Relaxed structures from a DFT study of NO adsorbed on amorphous HfO2 with 6.7 OH per nm²

They can include metastable forms and reference structures, such as a clean host or a free molecule. Learned potentials proposed many of the starting structures, and made any amorphous part.

A slab (H14Hf28NO64, net moment 1 μB), relaxed in r2SCAN+rVV10 with the first 49 atoms held:
107
Lattice="11.0452 0 0 -0.3012 10.8186 0 0 0 30" pbc="T T F"
H 3.936 6.808 5
O 4.146 7.473 5.655
H 0.503 1.544 6.021
H 2.618 3.776 6.006
O 1.034 0.885 6.479
O 1.971 3.436 6.627
H 6.892 8.544 6.691
O 1.544 9.102 6.869
O 9.528 8.735 7.066
Hf 3.057 7.979 7.209
H 4.377 10.627 7.22
O 2.018 6.307 7.3
O 4.565 9.685 7.311
O 6.901 8.257 7.61
Hf -0.088 9.996 7.559
O 10.165 4.413 7.75
Hf 2.333 1.742 7.914
O 4.261 1.958 7.916
Hf 1.026 4.792 7.981
H 6.879 6.044 7.958
O 9.872 0.572 8.287
O 6.962 5.309 8.578
O 7.571 2.533 8.751
Hf 8.725 8.243 8.782
O 1.72 0.124 8.932
Hf 5.617 9.168 9.042
O 1.548 3.061 9.13
Hf 8.717 4.309 9.109
O 3.958 7.954 9.117
Hf 5.618 2.347 9.356
O 9.403 6.454 9.389
O 10.53 9.066 9.431
O 5.564 0.263 9.567
Hf 8.797 1.012 9.78
O 7.66 9.826 9.836
O 0.983 5.385 9.872
O 5.046 4.194 9.951
O 6.887 7.56 9.973
O 9.74 2.813 10.215
Hf 6.206 5.764 10.69
O 1.466 8.172 10.661
Hf 0.733 10.249 10.7
Hf -0.152 6.857 10.828
Hf 0.517 3.438 10.92
O 7.726 4.499 10.956
O 4.279 2.079 11.061
O 6.846 1.814 11.203
Hf 3.387 7.977 11.179
O 5.192 9.052 11.168
O 9.955 0.167 11.262
O 0.981 1.477 11.339
O 4.173 6.112 11.328
O 2.796 10.173 11.547
Hf 5.165 0.301 11.639
O 10.295 5.036 11.592
Hf 4.023 4.004 11.765
O 9.403 8.091 11.792
Hf 7.38 8.703 11.752
O 2.086 3.873 12.162
O 6.734 6.885 12.469
O 6.692 10.463 12.508
Hf 7.472 3.128 12.604
O 5.771 4.247 12.606
O 0.451 9.899 12.724
O 0.391 6.866 12.916
Hf 10.791 1.059 12.988
O -0.074 3.152 13.229
O 3.017 8.105 13.242
O 8.858 1.729 13.261
O 4.422 0.147 13.526
Hf 10.223 5.15 13.578
Hf 10.155 8.587 13.748
O 8.282 4.684 13.81
O 7.938 8.759 13.846
Hf 2.245 10.077 13.755
H 5.797 4.862 13.926
O 3.201 5.199 14.016
O 1.57 1.223 14.068
O 6.547 1.865 14.08
Hf 7.921 0.133 14.178
Hf 1.859 3.323 14.161
O 3.897 2.859 14.295
Hf 7.416 6.693 14.38
Hf 1.927 6.798 14.376
O 9.637 10.505 14.373
O 9.456 6.83 14.618
O 0.742 5.045 14.82
O 5.882 5.301 14.846
O 0.99 8.614 14.858
Hf 4.92 1.318 15.079
O 3.104 10.673 15.705
O 6.205 10.678 15.704
Hf 4.185 4.668 15.8
N 8.867 1.93 15.881
O 6.626 7.641 15.956
H 6.099 9.746 15.975
O 2.346 3.583 16.246
O 2.955 6.449 16.172
O 8.384 2.843 16.376
H 2.495 10.732 16.446
H 6.039 7.132 16.536
O 5.04 2.797 16.606
H 1.675 4.159 16.63
H 3.159 6.913 16.988
H 5.432 2.804 17.479
O 4.914 5.524 17.487
H 5.668 5.193 17.979

A slab (H14Hf28NO64, net moment 1 μB), relaxed in r2SCAN+rVV10 with the first 49 atoms held:
107
Lattice="11.0452 0 0 -0.3012 10.8186 0 0 0 30" pbc="T T F"
H 3.936 6.808 5
O 4.146 7.473 5.655
H 0.503 1.544 6.021
H 2.618 3.776 6.006
O 1.034 0.885 6.479
O 1.971 3.436 6.627
H 6.892 8.544 6.691
O 1.544 9.102 6.869
O 9.528 8.735 7.066
Hf 3.057 7.979 7.209
H 4.377 10.627 7.22
O 2.018 6.307 7.3
O 4.565 9.685 7.311
O 6.901 8.257 7.61
Hf -0.088 9.996 7.559
O 10.165 4.413 7.75
Hf 2.333 1.742 7.914
O 4.261 1.958 7.916
Hf 1.026 4.792 7.981
H 6.879 6.044 7.958
O 9.872 0.572 8.287
O 6.962 5.309 8.578
O 7.571 2.533 8.751
Hf 8.725 8.243 8.782
O 1.72 0.124 8.932
Hf 5.617 9.168 9.042
O 1.548 3.061 9.13
Hf 8.717 4.309 9.109
O 3.958 7.954 9.117
Hf 5.618 2.347 9.356
O 9.403 6.454 9.389
O 10.53 9.066 9.431
O 5.564 0.263 9.567
Hf 8.797 1.012 9.78
O 7.66 9.826 9.836
O 0.983 5.385 9.872
O 5.046 4.194 9.951
O 6.887 7.56 9.973
O 9.74 2.813 10.215
Hf 6.206 5.764 10.69
O 1.466 8.172 10.661
Hf 0.733 10.249 10.7
Hf -0.152 6.857 10.828
Hf 0.517 3.438 10.92
O 7.726 4.499 10.956
O 4.279 2.079 11.061
O 6.846 1.814 11.203
Hf 3.387 7.977 11.179
O 5.192 9.052 11.168
O 9.971 0.157 11.249
O 0.987 1.48 11.338
O 4.174 6.113 11.329
O 2.796 10.172 11.549
Hf 5.162 0.3 11.636
O 10.298 5.037 11.596
Hf 4.027 4.003 11.768
O 9.405 8.091 11.793
Hf 7.381 8.707 11.752
O 2.087 3.873 12.161
O 6.734 6.89 12.471
O 6.684 10.462 12.511
Hf 7.483 3.123 12.609
O 5.774 4.243 12.608
O 0.449 9.902 12.728
O 0.389 6.871 12.92
Hf 10.79 1.061 12.976
O 8.858 1.709 13.218
O -0.075 3.15 13.231
O 3.018 8.109 13.243
O 4.415 0.173 13.522
Hf 10.224 5.149 13.581
O 8.282 4.691 13.807
Hf 10.158 8.588 13.752
O 7.952 8.768 13.843
Hf 2.246 10.083 13.755
H 5.803 4.856 13.928
O 3.204 5.202 14.013
O 1.567 1.226 14.072
O 6.575 1.878 14.121
Hf 7.924 0.138 14.176
Hf 1.863 3.323 14.16
O 3.905 2.863 14.297
Hf 7.417 6.693 14.376
Hf 1.93 6.801 14.375
O 9.647 10.523 14.397
O 9.457 6.833 14.622
O 0.747 5.046 14.819
O 5.886 5.297 14.849
O 0.992 8.616 14.861
Hf 4.927 1.317 15.087
O 6.177 10.647 15.672
O 3.106 10.671 15.704
Hf 4.186 4.666 15.796
O 6.614 7.65 15.941
H 6.076 9.71 15.929
N 8.877 1.514 16.167
O 9.415 2.522 16.2
O 2.344 3.585 16.247
O 2.958 6.449 16.17
H 6.029 7.144 16.525
H 2.503 10.71 16.451
O 5.033 2.791 16.62
H 1.675 4.17 16.622
H 3.163 6.909 16.988
H 5.267 2.777 17.549
O 4.906 5.515 17.493
H 5.667 5.184 17.972

A slab (H14Hf28NO64, net moment 1 μB), relaxed in r2SCAN+rVV10 with the first 49 atoms held:
107
Lattice="11.0452 0 0 -0.3012 10.8186 0 0 0 30" pbc="T T F"
H 3.936 6.808 5
O 4.146 7.473 5.655
H 0.503 1.544 6.021
H 2.618 3.776 6.006
O 1.034 0.885 6.479
O 1.971 3.436 6.627
H 6.892 8.544 6.691
O 1.544 9.102 6.869
O 9.528 8.735 7.066
Hf 3.057 7.979 7.209
H 4.377 10.627 7.22
O 2.018 6.307 7.3
O 4.565 9.685 7.311
O 6.901 8.257 7.61
Hf -0.088 9.996 7.559
O 10.165 4.413 7.75
Hf 2.333 1.742 7.914
O 4.261 1.958 7.916
Hf 1.026 4.792 7.981
H 6.879 6.044 7.958
O 9.872 0.572 8.287
O 6.962 5.309 8.578
O 7.571 2.533 8.751
Hf 8.725 8.243 8.782
O 1.72 0.124 8.932
Hf 5.617 9.168 9.042
O 1.548 3.061 9.13
Hf 8.717 4.309 9.109
O 3.958 7.954 9.117
Hf 5.618 2.347 9.356
O 9.403 6.454 9.389
O 10.53 9.066 9.431
O 5.564 0.263 9.567
Hf 8.797 1.012 9.78
O 7.66 9.826 9.836
O 0.983 5.385 9.872
O 5.046 4.194 9.951
O 6.887 7.56 9.973
O 9.74 2.813 10.215
Hf 6.206 5.764 10.69
O 1.466 8.172 10.661
Hf 0.733 10.249 10.7
Hf -0.152 6.857 10.828
Hf 0.517 3.438 10.92
O 7.726 4.499 10.956
O 4.279 2.079 11.061
O 6.846 1.814 11.203
Hf 3.387 7.977 11.179
O 5.192 9.052 11.168
O 9.973 0.171 11.252
O 0.998 1.49 11.347
O 4.181 6.121 11.343
Hf 5.159 0.297 11.632
O 10.29 5.044 11.601
O 2.791 10.186 11.551
Hf 7.385 8.7 11.747
Hf 4.042 3.967 11.814
O 9.411 8.103 11.795
O 2.077 3.972 12.15
O 6.757 6.892 12.474
O 6.698 10.466 12.491
Hf 7.495 3.144 12.581
O 5.811 4.3 12.6
O 0.45 9.913 12.73
O 0.391 6.876 12.924
Hf 10.786 1.066 12.986
O 8.858 1.732 13.245
O -0.065 3.157 13.208
O 3.006 8.121 13.246
O 4.461 0.095 13.531
Hf 10.241 5.157 13.588
O 8.305 4.679 13.841
Hf 10.153 8.613 13.753
O 7.945 8.776 13.844
Hf 2.25 10.091 13.76
H 5.821 4.885 13.916
O 3.881 2.826 13.952
Hf 7.902 0.152 14.15
O 1.553 1.236 14.079
O 6.554 1.903 14.055
Hf 1.872 3.327 14.111
O 3.231 5.263 14.068
Hf 7.44 6.718 14.39
Hf 1.911 6.824 14.376
O 9.621 10.534 14.391
O 9.478 6.846 14.621
O 0.768 5.023 14.826
O 5.905 5.332 14.842
O 0.991 8.645 14.863
Hf 4.875 1.419 14.988
O 3.092 10.786 15.699
O 6.201 10.804 15.697
Hf 4.207 4.837 15.832
O 8.939 2.324 16.032
O 6.683 7.651 15.977
H 6.067 9.901 16.031
O 2.537 3.489 16.171
O 2.898 6.534 16.207
N 8.359 3.275 16.315
H 2.762 0.096 16.412
O 5.179 2.982 16.446
H 6.125 3.126 16.589
H 6.112 7.164 16.592
H 1.845 3.907 16.696
H 3.059 7.029 17.014
O 4.923 5.732 17.495
H 5.556 5.285 18.062

A slab (H14Hf28NO64, net moment 1 μB), relaxed in r2SCAN+rVV10 with the first 49 atoms held:
107
Lattice="11.0452 0 0 -0.3012 10.8186 0 0 0 30" pbc="T T F"
H 3.936 6.808 5
O 4.146 7.473 5.655
H 0.503 1.544 6.021
H 2.618 3.776 6.006
O 1.034 0.885 6.479
O 1.971 3.436 6.627
H 6.892 8.544 6.691
O 1.544 9.102 6.869
O 9.528 8.735 7.066
Hf 3.057 7.979 7.209
H 4.377 10.627 7.22
O 2.018 6.307 7.3
O 4.565 9.685 7.311
O 6.901 8.257 7.61
Hf -0.088 9.996 7.559
O 10.165 4.413 7.75
Hf 2.333 1.742 7.914
O 4.261 1.958 7.916
Hf 1.026 4.792 7.981
H 6.879 6.044 7.958
O 9.872 0.572 8.287
O 6.962 5.309 8.578
O 7.571 2.533 8.751
Hf 8.725 8.243 8.782
O 1.72 0.124 8.932
Hf 5.617 9.168 9.042
O 1.548 3.061 9.13
Hf 8.717 4.309 9.109
O 3.958 7.954 9.117
Hf 5.618 2.347 9.356
O 9.403 6.454 9.389
O 10.53 9.066 9.431
O 5.564 0.263 9.567
Hf 8.797 1.012 9.78
O 7.66 9.826 9.836
O 0.983 5.385 9.872
O 5.046 4.194 9.951
O 6.887 7.56 9.973
O 9.74 2.813 10.215
Hf 6.206 5.764 10.69
O 1.466 8.172 10.661
Hf 0.733 10.249 10.7
Hf -0.152 6.857 10.828
Hf 0.517 3.438 10.92
O 7.726 4.499 10.956
O 4.279 2.079 11.061
O 6.846 1.814 11.203
Hf 3.387 7.977 11.179
O 5.192 9.052 11.168
O 9.954 0.162 11.264
O 0.977 1.476 11.337
O 4.175 6.113 11.329
O 2.797 10.176 11.548
Hf 5.155 0.3 11.634
O 10.297 5.037 11.594
Hf 7.386 8.695 11.745
Hf 4.023 4.006 11.762
O 9.41 8.092 11.787
O 2.089 3.857 12.159
O 6.748 6.878 12.474
O 6.69 10.458 12.487
Hf 7.479 3.127 12.614
O 5.766 4.239 12.616
O 0.453 9.904 12.727
O 0.395 6.868 12.914
Hf 10.789 1.063 12.99
O -0.073 3.155 13.231
O 3.022 8.106 13.239
O 8.859 1.726 13.26
O 4.429 0.158 13.529
Hf 10.223 5.154 13.58
Hf 10.161 8.597 13.748
O 8.281 4.695 13.804
O 7.949 8.766 13.83
Hf 2.25 10.085 13.758
H 5.782 4.895 13.912
O 3.196 5.179 14.004
Hf 7.915 0.127 14.139
O 1.571 1.222 14.069
O 6.566 1.864 14.102
Hf 1.858 3.326 14.164
O 3.891 2.846 14.333
Hf 7.418 6.704 14.391
Hf 1.936 6.798 14.369
O 9.633 10.52 14.394
O 9.462 6.845 14.61
O 0.744 5.049 14.824
O 5.864 5.331 14.837
O 0.998 8.614 14.857
Hf 4.938 1.31 15.1
O 3.118 10.667 15.708
O 6.25 10.686 15.704
Hf 4.194 4.641 15.79
O 6.566 7.74 15.895
H 6.163 9.745 15.964
O 3.001 6.461 16.141
O 2.355 3.585 16.256
H 6.016 7.25 16.522
H 2.522 10.705 16.461
O 5.093 2.797 16.612
H 1.689 4.158 16.652
O 8.041 5.504 16.873
H 3.183 6.903 16.973
H 5.864 2.948 17.165
N 7.479 4.628 17.361
O 4.925 5.459 17.514
H 5.171 4.992 18.313

A slab (H14Hf28NO64, net moment 1 μB), relaxed in r2SCAN+rVV10 with the first 49 atoms held:
107
Lattice="11.0452 0 0 -0.3012 10.8186 0 0 0 30" pbc="T T F"
H 3.94 6.81 5
O 4.15 7.47 5.66
H 0.5 1.54 6.02
H 2.62 3.78 6.01
O 1.03 0.88 6.48
O 1.97 3.44 6.63
H 6.89 8.54 6.69
O 1.54 9.1 6.87
O 9.53 8.74 7.07
Hf 3.06 7.98 7.21
H 4.38 10.63 7.22
O 2.02 6.31 7.3
O 4.57 9.68 7.31
O 6.9 8.26 7.61
Hf -0.09 10 7.56
O 10.16 4.41 7.75
Hf 2.33 1.74 7.91
O 4.26 1.96 7.92
Hf 1.03 4.79 7.98
H 6.88 6.04 7.96
O 9.87 0.57 8.29
O 6.96 5.31 8.58
O 7.57 2.53 8.75
Hf 8.72 8.24 8.78
O 1.72 0.12 8.93
Hf 5.62 9.17 9.04
O 1.55 3.06 9.13
Hf 8.72 4.31 9.11
O 3.96 7.95 9.12
Hf 5.62 2.35 9.36
O 9.4 6.45 9.39
O 10.53 9.07 9.43
O 5.56 0.26 9.57
Hf 8.8 1.01 9.78
O 7.66 9.83 9.84
O 0.98 5.38 9.87
O 5.05 4.19 9.95
O 6.89 7.56 9.97
O 9.74 2.81 10.22
Hf 6.21 5.76 10.69
O 1.47 8.17 10.66
Hf 0.73 10.25 10.7
Hf -0.15 6.86 10.83
Hf 0.52 3.44 10.92
O 7.73 4.5 10.96
O 4.28 2.08 11.06
O 6.85 1.81 11.2
Hf 3.39 7.98 11.18
O 5.19 9.05 11.17
O 9.96 0.16 11.264
O 0.981 1.476 11.338
O 4.176 6.111 11.328
Hf 5.152 0.299 11.635
O 10.3 5.038 11.595
O 2.798 10.177 11.551
Hf 7.384 8.698 11.743
Hf 4.028 4.007 11.768
O 9.408 8.09 11.788
O 2.091 3.867 12.16
O 6.736 6.885 12.465
O 6.687 10.457 12.491
Hf 7.483 3.122 12.61
O 5.776 4.24 12.611
O 0.453 9.902 12.729
O 0.392 6.871 12.917
Hf 10.791 1.061 12.99
O -0.07 3.153 13.229
O 3.022 8.108 13.243
O 8.861 1.721 13.261
O 4.431 0.154 13.534
Hf 10.226 5.151 13.579
O 8.283 4.696 13.803
Hf 10.16 8.593 13.752
O 7.947 8.763 13.829
Hf 2.25 10.082 13.761
H 5.801 4.864 13.929
O 3.206 5.195 14.008
Hf 7.915 0.125 14.142
O 1.575 1.224 14.07
O 6.565 1.864 14.094
Hf 1.864 3.324 14.161
O 3.906 2.86 14.306
Hf 7.421 6.693 14.372
Hf 1.934 6.799 14.375
O 9.632 10.518 14.394
O 9.46 6.837 14.617
O 0.75 5.048 14.816
O 5.882 5.309 14.847
O 0.997 8.617 14.86
Hf 4.933 1.322 15.09
O 3.119 10.673 15.711
O 6.248 10.699 15.711
Hf 4.184 4.671 15.798
O 6.643 7.664 15.939
H 6.155 9.77 16
O 2.349 3.59 16.247
O 2.961 6.447 16.168
H 6.042 7.191 16.532
H 2.519 10.717 16.46
O 5.04 2.802 16.614
H 1.678 4.168 16.629
H 3.179 6.968 16.952
H 5.383 2.804 17.508
O 4.933 5.506 17.501
H 5.735 5.201 17.93
N 4.349 7.849 18.43
O 4.274 7.758 19.572
